Relaxed structures: Pnma Sr2Ge(100) on Fm-3m SnTe(100)

2 cells of Sr2Ge(100) on 5 of SnTe(100), with [010] along [01-3]; the film is strained by +4.7% and −2.5% in the plane and −0.7% along its normal. The learned potential PET-MAD placed the film on the substrate, for up to three pairs of terminations. DFT then relaxed up to 6 Å on each side of the interface, with the rest of the substrate held and the rest of the film rigid, and the same atoms of each slab alone.

The interface (24 Ge, 35 Sn, 48 Sr and 35 Te atoms), relaxed in r2SCAN+rVV10:
142
Lattice="4.4811 8.9622 0 -8.9622 4.4811 0 0 0 60.48" pbc="T T F"
Te -2.251 2.232 7.823
Te -6.732 6.713 7.823
Te -2.25 6.714 7.823
Te 2.231 6.714 7.823
Te -2.251 11.195 7.823
Sn 0 0.02 7.927
Sn -4.481 4.501 7.927
Sn 0 4.501 7.927
Sn -4.481 8.982 7.927
Sn 0 8.982 7.927
Sn -2.249 2.244 10.845
Sn -6.73 6.725 10.845
Sn -2.249 6.725 10.845
Sn 2.232 6.725 10.845
Sn -2.249 11.206 10.845
Te -4.497 4.472 10.91
Te -0.016 4.472 10.91
Te -4.497 8.954 10.91
Te -0.016 8.954 10.91
Te 4.465 8.954 10.91
Sn 0 0 14.144
Te -2.24 2.24 14.144
Sn -4.481 4.481 14.144
Sn 0 4.481 14.144
Te -6.722 6.722 14.144
Te -2.24 6.722 14.144
Te 2.24 6.722 14.144
Sn -4.481 8.962 14.144
Sn 0 8.962 14.144
Te -2.24 11.203 14.144
Te 0 0 17.313
Sn -2.24 2.24 17.313
Te -4.481 4.481 17.313
Te 0 4.481 17.313
Sn -6.722 6.722 17.313
Sn -2.24 6.722 17.313
Sn 2.24 6.722 17.313
Te -4.481 8.962 17.313
Te 0 8.962 17.313
Sn -2.24 11.203 17.313
Sn 0 0 20.482
Te -2.24 2.24 20.482
Sn -4.481 4.481 20.482
Sn 0 4.481 20.482
Te -6.722 6.722 20.482
Te -2.24 6.722 20.482
Te 2.24 6.722 20.482
Sn -4.481 8.962 20.482
Sn 0 8.962 20.482
Te -2.24 11.203 20.482
Te -0.031 4.474 23.649
Sn -6.693 6.705 23.639
Sn 2.333 6.778 23.554
Te 0.006 8.938 23.643
Te -4.515 8.969 23.625
Sn -2.214 11.119 23.604
Sn -2.297 6.872 23.682
Te -4.427 13.403 23.664
Sn -2.168 2.059 23.783
Te -4.445 4.42 23.823
Sn -0.295 4.981 26.472
Te 2.141 6.649 26.576
Sn -4.184 4.023 26.765
Te -6.647 6.848 26.816
Te -2.3 7.022 26.778
Te -2.102 11.192 26.919
Te -2.105 2 27.044
Sn -8.236 4.701 27.866
Sn -0.416 9.121 28.096
Sn -5.224 9.29 28.065
Sr 0.298 3.478 29.214
Sr -4.457 6.268 29.207
Sr 2.451 8.216 29.237
Sr -3.006 10.896 30.035
Ge -8.249 5.033 30.722
Ge -6.025 9.553 30.723
Ge -0.427 9.432 30.898
Ge -2.59 4.981 31.221
Sr -2.229 2.035 31.542
Sr 0.022 6.428 31.605
Sr -5.505 3.977 32.517
Sr -3.433 8.045 32.598
Sr 1.358 3.033 32.926
Sr 3.565 7.523 33.018
Sr -0.044 9.337 34.049
Sr -2.214 4.797 34.242
Ge -1.701 1.751 34.841
Ge 0.54 6.232 34.841
Ge -5.059 6.23 34.851
Ge -2.818 10.711 34.851
Sr -7.822 4.806 35.628
Sr -5.582 9.287 35.628
Sr -4.23 3.022 36.716
Sr -1.989 7.503 36.716
Sr 0.023 3.684 37.005
Sr 2.264 8.165 37.005
Sr -5.347 6.381 38.09
Sr -3.106 10.862 38.09
Ge -8.108 4.953 38.864
Ge -2.506 4.955 38.88
Ge -5.867 9.434 38.864
Ge -0.265 9.436 38.88
Sr -1.984 1.9 39.655
Sr 0.257 6.381 39.655
Sr -5.577 3.685 40.741
Sr -3.336 8.166 40.741
Sr 1.37 3.02 41.029
Sr 3.611 7.501 41.029
Sr -2.219 4.805 42.117
Sr 0.022 9.286 42.117
Ge -1.701 1.751 42.894
Ge -5.059 6.23 42.904
Ge 0.54 6.232 42.894
Ge -2.818 10.711 42.904
Sr -7.822 4.806 43.681
Sr -5.582 9.287 43.681
Sr -4.23 3.022 44.769
Sr -1.989 7.503 44.769
Sr 0.023 3.684 45.059
Sr 2.264 8.165 45.059
Sr -5.347 6.381 46.144
Sr -3.106 10.862 46.144
Ge -8.108 4.953 46.918
Ge -2.506 4.955 46.934
Ge -5.867 9.434 46.918
Ge -0.265 9.436 46.934
Sr -1.981 1.891 47.634
Sr 0.259 6.372 47.634
Sr -5.543 3.675 48.806
Sr -3.303 8.156 48.806
Sr 1.375 3.011 49.146
Sr 3.616 7.493 49.146
Sr -1.992 4.699 50.159
Sr 0.248 9.18 50.159
Ge -1.611 1.708 50.807
Ge 0.63 6.189 50.807
Ge -4.928 6.161 51.25
Ge -2.688 10.642 51.25
Sr -7.99 4.889 51.978
Sr -5.75 9.37 51.978
Sr -4.431 3.115 52.493
Sr -2.191 7.596 52.493

The strained slab of Pnma Sr2Ge(100) alone (24 Ge and 48 Sr atoms), relaxed in r2SCAN+rVV10:
72
Lattice="4.4811 8.9622 0 -8.9622 4.4811 0 0 0 38.4" pbc="T T F"
Sr 0.228 3.579 7.582
Sr 2.468 8.06 7.582
Sr -5.177 6.278 8.062
Sr -2.937 10.759 8.062
Ge -8.243 5.011 8.866
Ge -6.002 9.492 8.866
Ge -2.584 4.985 9.297
Ge -0.344 9.466 9.297
Sr -2.205 1.995 9.91
Sr 0.035 6.476 9.91
Sr -5.589 3.685 10.894
Sr -3.349 8.166 10.894
Sr 1.344 3.017 11.271
Sr 3.585 7.498 11.271
Sr -2.237 4.812 12.432
Sr 0.004 9.293 12.432
Ge -1.701 1.743 13.156
Ge -5.059 6.222 13.167
Ge 0.54 6.224 13.156
Ge -2.819 10.704 13.167
Sr -7.822 4.798 13.943
Sr -5.582 9.279 13.943
Sr -4.23 3.014 15.031
Sr -1.989 7.495 15.031
Sr 0.023 3.677 15.321
Sr 2.263 8.158 15.321
Sr -5.347 6.373 16.406
Sr -3.107 10.854 16.406
Ge -8.108 4.945 17.18
Ge -2.506 4.947 17.196
Ge -5.868 9.426 17.18
Ge -0.266 9.428 17.196
Sr -1.984 1.892 17.97
Sr 0.256 6.373 17.97
Sr -5.577 3.677 19.057
Sr -3.336 8.158 19.057
Sr 1.37 3.012 19.345
Sr 3.611 7.493 19.345
Sr -2.219 4.797 20.432
Sr 0.022 9.278 20.432
Ge -1.701 1.743 21.209
Ge -5.059 6.222 21.22
Ge 0.54 6.224 21.209
Ge -2.819 10.704 21.22
Sr -7.822 4.798 21.997
Sr -5.582 9.279 21.997
Sr -4.23 3.014 23.085
Sr -1.989 7.495 23.085
Sr 0.023 3.677 23.374
Sr 2.263 8.158 23.374
Sr -5.347 6.373 24.459
Sr -3.107 10.854 24.459
Ge -8.108 4.945 25.233
Ge -2.506 4.947 25.249
Ge -5.868 9.426 25.233
Ge -0.266 9.428 25.249
Sr -1.982 1.883 25.949
Sr 0.259 6.364 25.949
Sr -5.544 3.667 27.121
Sr -3.303 8.148 27.121
Sr 1.375 3.004 27.461
Sr 3.615 7.485 27.461
Sr -1.992 4.691 28.475
Sr 0.248 9.172 28.475
Ge -1.611 1.7 29.123
Ge 0.629 6.181 29.123
Ge -4.929 6.153 29.566
Ge -2.688 10.634 29.566
Sr -7.991 4.881 30.294
Sr -5.75 9.362 30.294
Sr -4.432 3.107 30.809
Sr -2.191 7.588 30.809
